Relaxed structures: FrHO

One point defect at a time was put into FrHO: O vacancy; O interstitial; Fr interstitial. The perfect cell has 36 atoms. Its lattice was held, and the atoms relaxed.

FrHO (Cmc21), relaxed in PBEsol:
{"group": "Cmc2_1", "cell": {"a": 4.361, "b": 11.508, "c": 4.466}, "sites": [["Fr", "4a", 0, 0.139, 0.9958], ["H", "4a", 0, 0.4712, 0.8625], ["O", "4a", 0, 0.4172, 0.0355]]}

A neutral O vacancy in FrHO (Cmc21), 36-atom cell, relaxed in PBEsol:
35
Lattice="0 0 8.932 6.5413 5.7539 4.466 -6.5413 5.7539 -4.466" pbc="T T T"
H -4.361 4.71 -1.956
H -4.361 6.006 -0.586
Fr -2.084 4.123 0.056
O -4.361 6.695 0.125
O 0.023 6.74 0.141
H -4.361 5.406 1.594
H 0.011 5.417 1.64
Fr 0.112 1.551 2.168
Fr 2.18 7.316 2.216
Fr -2.16 7.421 2.153
O -4.361 4.754 2.343
O 0.004 4.789 2.406
H -0.026 6.092 3.848
H 4.387 6.092 3.848
H -4.361 6.235 3.75
Fr -2.241 4.187 4.41
Fr 2.18 4.165 4.444
O -4.361 7.016 4.354
Fr -0.097 9.876 4.522
O -0.028 6.73 4.608
O 4.389 6.73 4.608
H -0.043 5.462 6.051
H 4.404 5.462 6.051
Fr -0.02 1.667 6.619
Fr -2.293 7.305 6.634
Fr 2.18 7.361 6.647
O -0.06 4.833 6.82
O 4.421 4.833 6.82
H -0.01 6.131 8.291
H 4.371 6.131 8.291
Fr 2.18 4.213 8.846
Fr 0.06 9.941 8.876
O 4.338 6.74 9.073
H 4.349 5.417 10.572
O 4.357 4.789 11.338

A neutral O interstitial in FrHO (Cmc21), 36-atom cell, spin-polarized, relaxed in PBEsol:
37
Lattice="0 0 8.932 6.5413 5.7539 4.466 -6.5413 5.7539 -4.466" pbc="T T T"
O -4.291 4.817 -2.055
H -4.315 6.098 -0.573
O -4.344 6.741 0.177
O -0.017 6.741 0.177
Fr -2.18 4.231 0.337
H -4.494 5.526 1.599
H 0.133 5.526 1.599
Fr 0.026 1.508 2.226
Fr 2.336 7.402 2.19
Fr -2.18 7.464 2.235
O -4.595 4.877 2.347
O 0.235 4.877 2.347
H 4.361 6.045 3.922
H -4.425 6.068 3.855
H 0.064 6.068 3.855
Fr -2.18 4.174 4.002
Fr 2.194 4.125 4.41
Fr 0.011 9.855 4.507
O -4.311 6.601 4.685
O -0.05 6.601 4.685
O 4.361 6.605 4.738
H -4.231 5.37 6.038
H -0.13 5.37 6.038
H 4.361 5.338 6.098
O -2.18 3.644 6.648
Fr -0.155 1.648 6.656
Fr -2.18 7.261 6.695
Fr 2.154 7.262 6.692
O 4.361 4.693 6.856
O -0.07 4.817 6.877
H 4.361 5.937 8.248
H -0.045 6.098 8.359
Fr -0.014 9.879 8.876
Fr 2.17 4.101 8.973
O 4.361 6.577 9.012
H 4.361 5.356 10.523
O 4.361 4.754 11.313

A neutral Fr interstitial in FrHO (Cmc21), 36-atom cell, relaxed in PBEsol:
37
Lattice="0 0 8.932 6.5413 5.7539 4.466 -6.5413 5.7539 -4.466" pbc="T T T"
H -4.284 5.31 -2.775
O -4.269 4.632 -2.056
H -4.262 5.815 -0.71
O -4.25 6.443 0.072
O -0.111 6.443 0.072
Fr -2.18 4.202 0.415
H -4.373 5.328 1.52
H 0.012 5.328 1.52
Fr -2.18 7.65 1.91
Fr 1.197 7.569 2.255
Fr 0.08 1.622 2.373
O -4.461 4.814 2.369
O 0.1 4.814 2.369
H -4.344 6.096 4.026
H -0.017 6.096 4.026
H 4.361 6.263 3.988
Fr -2.18 4.622 4.07
Fr 2.253 4.446 4.324
O -4.263 6.759 4.748
O -0.098 6.759 4.748
Fr -0.089 10.007 4.652
O 4.361 6.84 4.789
H 4.361 5.475 6.076
H -0.077 5.31 6.157
Fr -2.18 2.356 6.52
Fr 0.984 1.815 6.721
O 4.361 4.721 6.726
Fr -2.18 7.324 6.792
Fr 2.101 7.376 6.839
O -0.092 4.632 6.876
H 4.361 5.864 8.056
H -0.099 5.815 8.222
O 4.361 6.491 8.84
Fr -0.072 10.2 8.79
Fr 2.269 4.253 9.118
H 4.361 5.508 10.455
O 4.361 5.059 11.34
